Relaxed structures: Si/Si0.59375Ge0.40625 on Si0.59375Ge0.40625(001)

Each layer is strained to the substrate's lattice, and an alloy is one quasirandom cell.

A superlattice of the two layers (Ge18Si78), relaxed in r2SCAN:
96
Lattice="7.8079 0 0 0 7.8079 0 0 0 32.6133" pbc="T T T"
Si 0.002 -0.001 0.648
Si 3.902 0.019 0.681
Si 0.001 3.906 0.655
Si 3.903 3.887 0.679
Si 5.863 0.005 2.003
Si 1.947 3.906 2.009
Si 5.861 3.9 2.005
Si 1.945 7.807 2.007
Si 1.946 1.952 3.349
Si 5.858 5.857 3.342
Si 5.862 1.952 3.351
Si 1.95 5.857 3.35
Si 0 1.952 4.696
Si 3.904 1.952 4.686
Si 3.906 5.857 4.686
Si 7.806 5.856 4.69
Si 3.904 0 6.029
Si 0 3.905 6.033
Si 3.905 3.904 6.029
Si 0 7.807 6.033
Si 1.953 -0.001 7.372
Si 5.855 0 7.373
Si 1.952 3.905 7.373
Si 5.856 3.904 7.374
Si 1.952 1.951 8.714
Si 5.856 1.951 8.714
Si 1.952 5.857 8.715
Si 5.856 5.857 8.715
Si 0 1.95 10.057
Si 3.904 1.952 10.054
Si 0 5.857 10.059
Si 3.904 5.856 10.055
Si 0 0.001 11.405
Si 3.904 0 11.395
Si 0 3.903 11.397
Si 3.904 3.904 11.395
Si 1.958 0.001 12.742
Si 5.85 -0.001 12.743
Si 1.953 3.902 12.736
Si 5.855 3.904 12.737
Si 1.958 1.954 14.085
Si 5.85 1.955 14.081
Si 1.956 5.853 14.078
Si 5.852 5.852 14.083
Si 3.907 1.973 15.435
Si 7.806 1.951 15.405
Si 3.901 5.833 15.427
Si 0.003 5.856 15.406
Ge 0 0.001 16.797
Ge 0.002 3.903 16.792
Si 3.902 3.907 16.793
Ge 3.904 7.803 16.809
Si 1.947 0.003 18.194
Si 1.977 3.9 18.164
Si 5.831 3.924 18.153
Si 5.861 7.787 18.193
Si 1.957 1.96 19.524
Ge 5.85 1.966 19.547
Si 1.937 5.847 19.501
Si 5.871 5.841 19.524
Si 0.036 1.985 20.892
Si 3.866 1.957 20.911
Si 0.013 5.82 20.861
Ge 3.891 5.851 20.898
Ge 0.015 7.798 22.229
Si 3.887 0.027 22.253
Si 0.04 3.912 22.251
Si 3.865 3.877 22.273
Ge 5.828 0.004 23.629
Ge 5.86 3.899 23.598
Ge 1.979 0 23.684
Si 1.95 3.903 23.654
Si 1.932 1.985 25.039
Si 1.985 5.821 25.032
Ge 5.879 1.962 25.06
Ge 5.82 5.845 25.053
Si 0.032 1.959 26.418
Ge 3.872 1.989 26.45
Si 3.867 5.82 26.443
Ge 0.035 5.851 26.411
Ge 0.02 0.028 27.825
Ge 0.013 3.878 27.835
Ge 3.885 7.777 27.832
Si 3.89 3.933 27.851
Si 1.949 0.004 29.242
Si 1.971 3.903 29.226
Si 5.837 3.926 29.184
Si 5.86 7.788 29.19
Si 5.883 5.856 30.538
Si 1.961 1.956 30.579
Ge 5.845 1.954 30.56
Si 1.925 5.854 30.557
Si 0.02 1.956 31.927
Si 3.882 1.951 31.948
Ge 3.908 5.858 31.914
Si 7.805 5.853 31.915
